Relaxed structures: I-4 ZnGa2S4(100) on I41/a SrWO4(001)

1 cell of ZnGa2S4(100) on 2 of SrWO4(001), with [010] along [100]; the film is strained by +4.6% and +2.4% in the plane and −3.9% along its normal. The learned potential PET-MAD placed the film on the substrate, for up to three pairs of terminations. DFT then relaxed up to 6 Å on each side of the interface, with the rest of the substrate held and the rest of the film rigid, and the same atoms of each slab alone.

The interface (14 Ga, 56 O, 28 S, 14 Sr, 14 W and 7 Zn atoms), relaxed in r2SCAN+rVV10:
133
Lattice="5.4062 0 0 0 10.8124 0 0 0 53.76" pbc="T T F"
O 4.549 1.18 7.412
O 0.85 4.234 7.411
O 4.549 6.586 7.412
O 0.85 9.64 7.411
W 5.401 0.002 8.412
Sr 2.697 2.704 8.363
W 5.401 5.408 8.412
Sr 2.697 8.11 8.363
O 1.288 0.875 9.331
O 4.111 4.533 9.329
O 1.288 6.281 9.331
O 4.111 9.939 9.329
O 4.134 1.89 10.318
O 1.267 3.517 10.319
O 4.134 7.296 10.318
O 1.267 8.923 10.319
Sr 2.701 0 11.292
W 5.404 2.703 11.28
Sr 2.701 5.406 11.292
W 5.404 8.109 11.28
O 0.777 1.449 12.279
O 4.627 3.958 12.279
O 0.777 6.856 12.279
O 4.627 9.364 12.279
O 3.48 1.431 13.279
O 1.926 3.975 13.279
O 3.48 6.837 13.279
O 1.926 9.382 13.279
Sr 0 0 14.267
W 2.703 2.703 14.267
Sr 0 5.406 14.267
W 2.703 8.109 14.267
O 1.431 1.926 15.256
O 3.975 3.48 15.256
O 1.431 7.332 15.256
O 3.975 8.886 15.256
O 3.975 0.777 16.239
O 1.431 4.629 16.239
O 3.975 6.183 16.239
O 1.431 10.035 16.239
W 2.703 0 17.228
Sr 0 2.703 17.228
W 2.703 5.406 17.228
Sr 0 8.109 17.228
O 1.926 1.272 18.216
O 3.48 4.134 18.216
O 1.926 6.678 18.216
O 3.48 9.54 18.216
O 4.629 1.272 19.2
O 0.777 4.134 19.2
O 4.629 6.678 19.2
O 0.777 9.54 19.2
W 0 0 20.188
Sr 2.703 2.703 20.188
W 0 5.406 20.188
Sr 2.703 8.109 20.188
O 1.272 0.777 21.177
O 4.134 4.629 21.177
O 1.272 6.183 21.177
O 4.134 10.035 21.177
O 4.21 7.315 22.081
O 4.089 1.946 22.222
O 1.307 3.433 22.201
O 1.246 8.92 22.159
Sr 2.719 5.367 23.119
W 5.402 8.115 23.14
Sr 2.662 0.048 23.221
W 5.397 2.709 23.17
O 4.678 4.02 24.13
O 0.934 6.911 24.093
O 4.615 9.436 24.074
O 0.676 1.441 24.22
O 3.724 6.909 24.757
O 1.921 9.384 25.167
O 1.985 4.084 25.376
O 3.303 1.473 25.534
W 2.859 8.016 25.898
Sr 0.102 5.628 26.042
Sr 5.381 10.685 26.124
W 2.895 2.968 26.434
O 1.931 6.923 26.925
O 4.177 8.626 26.886
O 4.344 3.778 26.967
O 1.918 2.736 27.964
S 1.508 9.549 28.491
S 4.298 1.058 28.597
Ga 2.728 2.231 29.632
Ga 0.158 10.599 29.876
Zn 2.521 8.309 29.993
S 3.975 3.909 30.715
S 1.363 6.511 30.868
S 1.445 1.193 31.164
S 4.199 9.255 31.162
Zn 5.369 2.655 32.173
Ga 2.732 5.17 32.162
Ga 0.049 7.767 32.294
S 1.378 9.258 33.434
S 4.076 1.138 33.456
S 1.397 3.931 33.548
S 4.102 6.425 33.529
Ga 2.744 2.474 34.746
Zn 2.744 7.932 34.748
Ga 0.038 10.611 34.747
S 1.429 1.106 36.039
S 4.084 3.889 35.956
S 1.354 6.51 35.986
S 4.106 9.296 36.077
Zn 0.041 2.526 37.284
Ga 2.741 5.205 37.282
Ga 0.041 7.88 37.282
S 4.056 1.104 38.522
S 1.381 9.295 38.491
S 1.403 3.89 38.613
S 4.132 6.512 38.575
Ga 2.744 2.474 39.817
Zn 2.744 7.932 39.819
Ga 0.038 10.611 39.818
S 4.078 3.924 40.999
S 1.414 1.134 41.111
S 1.371 6.485 41.056
S 4.12 9.27 41.144
Zn 0.03 2.608 42.326
Ga 2.769 5.222 42.37
Ga 0.069 7.847 42.351
S 4.18 1.1 43.565
S 1.312 9.309 43.558
S 1.445 3.895 43.73
S 4.13 6.524 43.687
Ga 2.426 2.015 44.542
Zn 3.066 8.37 44.649
Ga 0.008 10.539 45.101
S 1.367 1.149 46.213
S 4.138 9.269 46.334

The strained slab of I-4 ZnGa2S4(100) alone (14 Ga, 28 S and 7 Zn atoms), relaxed in r2SCAN+rVV10:
49
Lattice="5.4062 0 0 0 10.8124 0 0 0 32" pbc="T T F"
S 1.338 9.244 6.943
S 4.12 1.135 7.074
Ga 0.069 10.522 8.168
Zn 2.427 8.367 8.63
Ga 3.053 1.993 8.742
S 4.034 3.881 9.55
S 1.363 6.506 9.597
S 1.304 1.089 9.718
S 4.176 9.293 9.727
Ga 2.719 5.205 10.915
Ga 0.013 7.828 10.927
Zn 0.048 2.598 10.956
S 1.361 9.255 12.14
S 4.067 1.117 12.168
S 4.117 6.468 12.226
S 1.407 3.912 12.283
Ga 2.741 2.458 13.462
Zn 2.741 7.916 13.463
Ga 0.035 10.596 13.462
S 4.081 3.873 14.671
S 1.351 6.494 14.702
S 1.426 1.09 14.755
S 4.103 9.28 14.793
Zn 0.038 2.51 15.999
Ga 2.739 5.189 15.998
Ga 0.038 7.864 15.997
S 4.054 1.088 17.237
S 1.378 9.279 17.207
S 1.4 3.874 17.328
S 4.129 6.496 17.29
Ga 2.741 2.458 18.533
Zn 2.741 7.916 18.535
Ga 0.035 10.596 18.533
S 4.075 3.908 19.715
S 1.411 1.118 19.826
S 1.368 6.469 19.771
S 4.117 9.254 19.859
Zn 0.028 2.592 21.041
Ga 2.766 5.206 21.085
Ga 0.066 7.831 21.066
S 4.177 1.084 22.28
S 1.309 9.293 22.273
S 1.442 3.879 22.446
S 4.127 6.508 22.403
Ga 2.424 1.999 23.258
Zn 3.063 8.354 23.365
Ga 0.005 10.523 23.816
S 1.364 1.133 24.929
S 4.135 9.253 25.049
